Relaxed surfaces of IrPd4Li5In6 (F-43m)

Miller indices refer to the conventional cell with roughly a = 12.8 Å. A slab's termination, or an adsorbate's site, needn't be the most stable one. Unless it was free, the lattice is the bulk crystal's, which may come from another functional.

A (331) slab (36 In, 6 Ir, 30 Li and 24 Pd atoms), relaxed in RPBE with the first 40 atoms held:
96
Lattice="9.2947 0 0 4.6474 20.2574 0 0 0 23.0255" pbc="T T F"
Li 2.3 0.528 9.794
Li 6.995 0.528 9.794
Li 4.647 10.629 9.824
Pd 9.295 10.662 9.817
Li 2.275 9.096 10.186
Li 7.02 9.096 10.186
Li 4.647 19.169 10.249
In 9.295 19.214 10.214
Pd 7.006 17.584 10.536
Pd 11.583 17.584 10.536
Pd 9.295 7.415 10.582
Ir 4.647 7.463 10.57
In 2.427 5.935 10.931
In 6.868 5.935 10.931
In 4.647 16.075 11.02
In 9.295 15.945 11.065
Li 4.647 4.297 11.317
Pd 9.295 4.265 11.324
Li 6.995 14.399 11.347
Li 11.595 14.399 11.347
In 2.349 2.648 11.705
In 6.946 2.648 11.705
Li 9.295 12.749 11.662
In 4.647 12.806 11.673
Ir 4.647 1.066 12.078
Pd 9.295 1.114 12.067
Pd 6.936 11.203 12.112
Pd 11.653 11.203 12.112
In 4.647 9.501 12.371
In 9.295 9.637 12.354
In 6.882 19.663 12.47
In 11.708 19.663 12.47
Li 2.347 7.991 12.809
Li 6.947 7.991 12.809
Pd 4.647 18.125 12.832
Li 9.295 18.093 12.84
In 9.295 6.42 13.23
Li 6.922 16.559 13.201
Li 11.667 16.559 13.201
Li 4.647 6.375 13.265
Li 2.12 1.446 7.206
Li 7.176 1.447 7.205
In 4.649 11.868 7.285
Li 9.296 11.724 7.358
In 6.979 18.637 7.712
In 11.621 18.636 7.712
Pd 9.301 20.152 7.714
Pd 2.411 10.057 7.794
Pd 6.887 10.056 7.793
In 9.297 8.656 7.919
In 4.648 8.486 8.018
Ir 4.653 20.012 7.967
Li 2.309 6.942 8.237
Li 6.988 6.942 8.238
Li 4.652 17.038 8.242
In 9.295 5.23 8.482
In 6.981 15.351 8.485
In 11.616 15.351 8.485
Pd 9.297 17.035 8.466
Li 4.65 5.264 8.763
In 4.648 2.305 8.979
Pd 2.294 3.756 9.186
Pd 7.002 3.757 9.186
Ir 4.651 13.937 9.172
Pd 9.298 13.925 9.172
In 9.294 2.103 9.269
In 7.052 12.266 9.421
In 11.54 12.266 9.421
Pd 2.283 4.773 13.645
Pd 7.009 4.773 13.648
Ir 9.293 14.804 13.565
Pd 4.646 14.851 13.659
In 6.995 13.343 14.01
In 11.591 13.344 14.009
In 9.293 3.134 14.069
In 4.646 3.256 14.081
Pd 4.645 11.586 14.211
Li 2.378 1.585 14.477
Li 6.913 1.586 14.475
Li 9.293 11.771 14.549
Li 4.646 20.093 14.624
Ir 9.291 8.556 14.871
Pd 7.056 18.505 14.945
Pd 11.531 18.504 14.945
In 9.294 20.206 14.861
Pd 4.644 8.563 14.959
In 6.986 10.161 14.953
In 11.597 10.161 14.951
In 9.294 16.891 15.358
In 4.646 17.147 15.39
Pd 4.643 5.616 15.49
In 2.33 7.056 15.561
In 6.957 7.055 15.558
Li 6.889 15.485 15.799
Li 11.699 15.485 15.8
Li 9.292 5.393 15.879

A (331) slab (36 In, 6 Ir, 30 Li and 24 Pd atoms), relaxed in RPBE with the first 58 atoms held:
96
Lattice="9.2947 0 0 4.6474 20.2574 0 0 0 23.0255" pbc="T T F"
Li 2.12 1.446 5.956
Li 7.176 1.447 5.955
In 4.649 11.868 6.035
Li 9.296 11.724 6.108
Pd 2.411 10.057 6.544
Pd 6.887 10.056 6.543
In 6.979 18.637 6.462
In 11.621 18.636 6.462
Pd 9.301 20.152 6.464
In 9.297 8.656 6.669
Ir 4.653 20.012 6.717
In 4.648 8.486 6.768
Li 2.309 6.942 6.987
Li 6.988 6.942 6.988
Li 4.652 17.038 6.992
In 9.295 5.23 7.232
In 6.981 15.351 7.235
In 11.616 15.351 7.235
Pd 9.297 17.035 7.216
Li 4.65 5.264 7.513
In 4.648 2.305 7.729
Pd 2.294 3.756 7.936
Pd 7.002 3.757 7.936
Ir 4.651 13.937 7.922
Pd 9.298 13.925 7.922
In 9.294 2.103 8.019
In 7.052 12.266 8.171
In 11.54 12.266 8.171
Li 2.3 0.528 8.544
Li 6.995 0.528 8.544
Li 4.647 10.629 8.574
Pd 9.295 10.662 8.567
Li 2.275 9.096 8.936
Li 7.02 9.096 8.936
Li 4.647 19.169 8.999
In 9.295 19.214 8.964
Pd 9.295 7.415 9.332
Ir 4.647 7.463 9.32
Pd 7.006 17.584 9.286
Pd 11.583 17.584 9.286
In 2.427 5.935 9.681
In 6.868 5.935 9.681
In 9.295 15.945 9.815
In 4.647 16.075 9.77
Li 4.647 4.297 10.067
Pd 9.295 4.265 10.074
Li 6.995 14.399 10.097
Li 11.595 14.399 10.097
Li 9.295 12.749 10.412
In 4.647 12.806 10.423
In 2.349 2.648 10.455
In 6.946 2.648 10.455
Ir 4.647 1.066 10.828
Pd 9.295 1.114 10.817
Pd 6.936 11.203 10.862
Pd 11.653 11.203 10.862
In 4.647 9.501 11.121
In 9.295 9.637 11.104
In 6.939 19.731 11.218
In 11.649 19.73 11.219
Pd 4.647 18.224 11.413
Li 2.301 8.062 11.523
Li 6.994 8.062 11.522
Li 9.293 18.18 11.596
Li 4.647 6.486 11.778
In 9.294 6.347 11.918
Li 6.936 16.524 11.88
Li 11.651 16.524 11.88
Ir 9.293 14.777 12.3
Pd 2.298 4.755 12.375
Pd 6.994 4.754 12.377
Pd 4.647 14.817 12.406
In 9.293 3.126 12.823
In 4.646 3.219 12.808
In 6.996 13.327 12.767
In 11.591 13.328 12.766
Pd 4.645 11.567 12.968
Li 2.372 1.601 13.293
Li 6.919 1.602 13.29
Li 9.293 11.771 13.287
Li 4.646 20.092 13.334
Ir 9.291 8.502 13.582
Pd 4.645 8.569 13.69
In 6.998 10.152 13.707
In 11.587 10.152 13.705
Pd 7.072 18.501 13.653
Pd 11.516 18.499 13.654
In 9.295 20.222 13.691
In 4.646 17.17 13.975
Pd 4.644 5.646 14.05
In 9.294 16.871 14.066
In 2.332 7.044 14.249
In 6.957 7.044 14.248
Li 6.861 15.508 14.503
Li 11.729 15.509 14.505
Li 9.293 5.412 14.603

A (331) slab (36 In, 6 Ir, 30 Li and 24 Pd atoms), relaxed in RPBE with the first 56 atoms held:
96
Lattice="9.2947 0 0 4.6474 20.2574 0 0 0 23.0255" pbc="T T F"
Li 9.292 5.393 5.897
Li 6.889 15.485 5.976
Li 11.699 15.485 5.975
In 2.33 7.056 6.215
In 6.957 7.055 6.217
Pd 4.643 5.616 6.285
In 9.294 16.891 6.417
In 4.646 17.147 6.385
Pd 4.644 8.563 6.816
In 6.986 10.161 6.823
In 11.597 10.161 6.825
Pd 7.056 18.505 6.831
Pd 11.531 18.504 6.831
Ir 9.291 8.556 6.904
In 9.294 20.206 6.915
Li 9.293 11.771 7.226
Li 4.646 20.093 7.151
Li 2.378 1.585 7.299
Li 6.913 1.586 7.301
Pd 4.645 11.586 7.564
In 9.293 3.134 7.707
In 4.646 3.256 7.694
In 6.995 13.343 7.765
In 11.591 13.344 7.766
Pd 2.283 4.773 8.13
Pd 7.009 4.773 8.128
Pd 4.646 14.851 8.116
Ir 9.293 14.804 8.211
Li 4.647 6.375 8.511
In 9.295 6.42 8.546
Li 6.922 16.559 8.574
Li 11.667 16.559 8.574
Pd 4.647 18.125 8.943
Li 9.295 18.093 8.936
Li 2.347 7.991 8.966
Li 6.947 7.991 8.966
In 6.882 19.663 9.306
In 11.708 19.663 9.306
In 4.647 9.501 9.404
In 9.295 9.637 9.422
Ir 4.647 1.066 9.697
Pd 9.295 1.114 9.709
Pd 6.936 11.203 9.663
Pd 11.653 11.203 9.663
In 2.349 2.648 10.07
In 6.946 2.648 10.07
Li 9.295 12.749 10.114
In 4.647 12.806 10.103
Li 6.995 14.399 10.428
Li 11.595 14.399 10.428
Li 4.647 4.297 10.459
Pd 9.295 4.265 10.451
In 9.295 15.945 10.711
In 2.427 5.935 10.845
In 6.868 5.935 10.845
In 4.647 16.075 10.756
Ir 4.648 7.45 11.177
Pd 6.994 17.55 11.224
Pd 11.594 17.55 11.223
Pd 9.295 7.353 11.25
Li 4.648 19.126 11.406
Li 2.26 9.09 11.534
Li 7.037 9.091 11.535
In 9.294 19.208 11.464
Li 4.649 10.573 11.924
Pd 9.296 10.839 11.888
Li 2.321 0.485 12.034
Li 6.973 0.484 12.033
In 7.016 12.29 12.363
In 11.578 12.291 12.362
In 9.294 2.082 12.475
Pd 2.296 3.747 12.59
Pd 7.001 3.748 12.59
Ir 4.652 13.949 12.605
Pd 9.299 13.925 12.604
In 4.648 2.3 12.806
Li 4.65 5.27 13.021
In 9.295 5.189 13.318
In 6.987 15.357 13.298
In 11.61 15.358 13.298
Pd 9.296 17.049 13.29
Li 2.27 6.963 13.529
Li 7.027 6.962 13.528
Li 4.652 17.028 13.504
In 4.649 8.453 13.743
Ir 4.652 19.969 13.733
In 9.297 8.751 13.752
Pd 2.436 10.061 13.957
Pd 6.862 10.06 13.958
Pd 9.3 20.113 13.992
In 6.978 18.607 14.058
In 11.621 18.606 14.058
Li 9.298 11.743 14.413
In 4.649 11.86 14.483
Li 2.085 1.417 14.567
Li 7.211 1.416 14.566

A (331) slab with C added as an adsorbate (1 C, 36 In, 6 Ir, 30 Li and 24 Pd atoms), relaxed in RPBE with the first 56 atoms held:
97
Lattice="9.2947 0 0 4.6474 20.2574 0 0 0 23.0255" pbc="T T F"
Li 9.292 5.393 5.897
Li 6.889 15.485 5.976
Li 11.699 15.485 5.975
In 2.33 7.056 6.215
In 6.957 7.055 6.217
Pd 4.643 5.616 6.285
In 9.294 16.891 6.417
In 4.646 17.147 6.385
Pd 4.644 8.563 6.816
In 6.986 10.161 6.823
In 11.597 10.161 6.825
Pd 7.056 18.505 6.831
Pd 11.531 18.504 6.831
Ir 9.291 8.556 6.904
In 9.294 20.206 6.915
Li 9.293 11.771 7.226
Li 4.646 20.093 7.151
Li 2.378 1.585 7.299
Li 6.913 1.586 7.301
Pd 4.645 11.586 7.564
In 9.293 3.134 7.707
In 4.646 3.256 7.694
In 6.995 13.343 7.765
In 11.591 13.344 7.766
Pd 2.283 4.773 8.13
Pd 7.009 4.773 8.128
Pd 4.646 14.851 8.116
Ir 9.293 14.804 8.211
Li 4.647 6.375 8.511
In 9.295 6.42 8.546
Li 6.922 16.559 8.574
Li 11.667 16.559 8.574
Pd 4.647 18.125 8.943
Li 9.295 18.093 8.936
Li 2.347 7.991 8.966
Li 6.947 7.991 8.966
In 6.882 19.663 9.306
In 11.708 19.663 9.306
In 4.647 9.501 9.404
In 9.295 9.637 9.422
Ir 4.647 1.066 9.697
Pd 9.295 1.114 9.709
Pd 6.936 11.203 9.663
Pd 11.653 11.203 9.663
In 2.349 2.648 10.07
In 6.946 2.648 10.07
Li 9.295 12.749 10.114
In 4.647 12.806 10.103
Li 6.995 14.399 10.428
Li 11.595 14.399 10.428
Li 4.647 4.297 10.459
Pd 9.295 4.265 10.451
In 9.295 15.945 10.711
In 2.427 5.935 10.845
In 6.868 5.935 10.845
In 4.647 16.075 10.756
Ir 4.647 7.443 11.167
Pd 6.985 17.561 11.248
Pd 9.295 7.337 11.255
Pd 11.603 17.56 11.251
Li 4.648 19.131 11.349
Li 2.254 9.082 11.533
Li 7.04 9.083 11.534
In 9.294 19.207 11.468
Li 4.647 10.56 11.926
Pd 9.3 10.844 11.882
Li 2.389 0.555 12.11
Li 6.906 0.551 12.11
In 9.295 2.08 12.396
In 7.013 12.281 12.363
In 11.581 12.285 12.364
Pd 2.297 3.738 12.595
Pd 6.998 3.739 12.593
Pd 9.296 13.911 12.596
Ir 4.651 13.951 12.608
In 4.648 2.342 12.939
Li 4.648 5.29 13.018
In 9.295 5.153 13.329
In 6.993 15.337 13.29
In 11.601 15.337 13.291
Pd 9.296 17.014 13.316
Li 2.253 6.954 13.526
Li 7.043 6.953 13.528
Li 4.649 16.941 13.546
In 4.648 8.438 13.739
In 9.294 8.763 13.739
Pd 2.438 10.052 13.948
Pd 6.856 10.051 13.951
In 7.015 18.564 14.004
In 11.578 18.563 14.01
Ir 4.65 20.033 14.021
Pd 9.298 20.112 14.002
Li 9.297 11.737 14.412
In 4.648 11.847 14.482
Li 2.086 1.584 14.73
Li 7.209 1.577 14.732
C 9.296 0.821 15.401

A (331) slab with C added as an adsorbate (1 C, 36 In, 6 Ir, 30 Li and 24 Pd atoms), relaxed in RPBE with the first 56 atoms held:
97
Lattice="9.2947 0 0 4.6474 20.2574 0 0 0 23.0255" pbc="T T F"
Li 9.292 5.393 5.897
Li 6.889 15.485 5.976
Li 11.699 15.485 5.975
In 2.33 7.056 6.215
In 6.957 7.055 6.217
Pd 4.643 5.616 6.285
In 9.294 16.891 6.417
In 4.646 17.147 6.385
Pd 4.644 8.563 6.816
In 6.986 10.161 6.823
In 11.597 10.161 6.825
Pd 7.056 18.505 6.831
Pd 11.531 18.504 6.831
Ir 9.291 8.556 6.904
In 9.294 20.206 6.915
Li 9.293 11.771 7.226
Li 4.646 20.093 7.151
Li 2.378 1.585 7.299
Li 6.913 1.586 7.301
Pd 4.645 11.586 7.564
In 9.293 3.134 7.707
In 4.646 3.256 7.694
In 6.995 13.343 7.765
In 11.591 13.344 7.766
Pd 2.283 4.773 8.13
Pd 7.009 4.773 8.128
Pd 4.646 14.851 8.116
Ir 9.293 14.804 8.211
Li 4.647 6.375 8.511
In 9.295 6.42 8.546
Li 6.922 16.559 8.574
Li 11.667 16.559 8.574
Pd 4.647 18.125 8.943
Li 9.295 18.093 8.936
Li 2.347 7.991 8.966
Li 6.947 7.991 8.966
In 6.882 19.663 9.306
In 11.708 19.663 9.306
In 4.647 9.501 9.404
In 9.295 9.637 9.422
Ir 4.647 1.066 9.697
Pd 9.295 1.114 9.709
Pd 6.936 11.203 9.663
Pd 11.653 11.203 9.663
In 2.349 2.648 10.07
In 6.946 2.648 10.07
Li 9.295 12.749 10.114
In 4.647 12.806 10.103
Li 6.995 14.399 10.428
Li 11.595 14.399 10.428
Li 4.647 4.297 10.459
Pd 9.295 4.265 10.451
In 9.295 15.945 10.711
In 2.427 5.935 10.845
In 6.868 5.935 10.845
In 4.647 16.075 10.756
Ir 4.647 7.435 11.17
Pd 11.576 17.524 11.206
Pd 9.299 7.324 11.263
Pd 6.973 17.593 11.28
Li 4.658 19.154 11.438
Li 2.273 9.07 11.536
Li 7.052 9.063 11.535
In 9.312 19.221 11.517
Li 2.395 0.575 11.943
Li 4.691 10.547 11.924
Pd 9.311 10.79 11.893
Li 7.031 0.406 12.127
In 11.603 12.225 12.346
In 7.06 12.261 12.357
In 9.319 2.079 12.452
Pd 2.328 3.721 12.597
Pd 7.022 3.807 12.563
Ir 4.718 13.912 12.596
Pd 9.342 13.905 12.596
In 4.683 2.268 12.718
Li 4.666 5.236 13.049
In 11.682 15.213 13.285
In 6.989 15.322 13.279
Pd 9.143 17.047 13.299
In 9.332 5.132 13.364
Li 2.291 6.937 13.528
Li 7.068 6.915 13.541
Li 4.785 17.126 13.474
In 4.685 8.42 13.749
In 9.324 8.728 13.766
Pd 6.894 10.034 13.949
Ir 13.662 20.002 13.912
Pd 2.468 10.023 13.962
In 7.081 18.9 14.036
Pd 9.856 20.131 14.065
In 11.552 17.952 14.254
Li 9.351 11.716 14.407
C 11.906 20.238 14.387
In 4.681 11.821 14.473
Li 2.016 1.564 14.565
Li 7.138 2.065 14.593

A (331) slab with C added as an adsorbate (1 C, 36 In, 6 Ir, 30 Li and 24 Pd atoms), relaxed in RPBE with the first 58 atoms held:
97
Lattice="9.2947 0 0 4.6474 20.2574 0 0 0 23.0255" pbc="T T F"
Li 2.12 1.446 5.956
Li 7.176 1.447 5.955
In 4.649 11.868 6.035
Li 9.296 11.724 6.108
Pd 2.411 10.057 6.544
Pd 6.887 10.056 6.543
In 6.979 18.637 6.462
In 11.621 18.636 6.462
Pd 9.301 20.152 6.464
In 9.297 8.656 6.669
Ir 4.653 20.012 6.717
In 4.648 8.486 6.768
Li 2.309 6.942 6.987
Li 6.988 6.942 6.988
Li 4.652 17.038 6.992
In 9.295 5.23 7.232
In 6.981 15.351 7.235
In 11.616 15.351 7.235
Pd 9.297 17.035 7.216
Li 4.65 5.264 7.513
In 4.648 2.305 7.729
Pd 2.294 3.756 7.936
Pd 7.002 3.757 7.936
Ir 4.651 13.937 7.922
Pd 9.298 13.925 7.922
In 9.294 2.103 8.019
In 7.052 12.266 8.171
In 11.54 12.266 8.171
Li 2.3 0.528 8.544
Li 6.995 0.528 8.544
Li 4.647 10.629 8.574
Pd 9.295 10.662 8.567
Li 2.275 9.096 8.936
Li 7.02 9.096 8.936
Li 4.647 19.169 8.999
In 9.295 19.214 8.964
Pd 9.295 7.415 9.332
Ir 4.647 7.463 9.32
Pd 7.006 17.584 9.286
Pd 11.583 17.584 9.286
In 2.427 5.935 9.681
In 6.868 5.935 9.681
In 9.295 15.945 9.815
In 4.647 16.075 9.77
Li 4.647 4.297 10.067
Pd 9.295 4.265 10.074
Li 6.995 14.399 10.097
Li 11.595 14.399 10.097
Li 9.295 12.749 10.412
In 4.647 12.806 10.423
In 2.349 2.648 10.455
In 6.946 2.648 10.455
Ir 4.647 1.066 10.828
Pd 9.295 1.114 10.817
Pd 6.936 11.203 10.862
Pd 11.653 11.203 10.862
In 4.647 9.501 11.121
In 9.295 9.637 11.104
In 6.971 19.704 11.207
In 11.623 19.707 11.208
Pd 4.647 18.239 11.422
Li 2.304 8.07 11.523
Li 6.992 8.073 11.522
Li 4.65 6.495 11.782
In 9.294 6.364 11.908
Li 6.9 16.556 11.907
Li 11.687 16.557 11.904
Li 9.292 17.889 12.04
Pd 2.307 4.774 12.376
Pd 6.99 4.768 12.379
Ir 9.294 14.817 12.378
Pd 4.643 14.852 12.38
In 4.647 3.245 12.845
In 9.3 3.168 12.804
In 6.932 13.36 12.796
In 11.653 13.358 12.799
Pd 4.644 11.551 12.98
Li 9.292 11.812 13.19
Li 2.317 1.633 13.278
Li 6.986 1.644 13.28
Li 4.648 20.104 13.346
In 4.656 0.124 13.52
C 9.296 16.239 13.503
Ir 9.291 8.51 13.586
Pd 4.644 8.579 13.697
In 7.004 10.171 13.71
In 11.579 10.168 13.706
Pd 7.011 18.662 13.739
Pd 11.588 18.653 13.735
In 4.653 17.132 13.966
Pd 4.647 5.671 14.064
In 2.337 7.078 14.26
In 6.954 7.079 14.255
Li 7.362 15.765 14.429
Li 11.229 15.761 14.428
Li 9.294 5.444 14.602
In 9.298 17.851 15.245
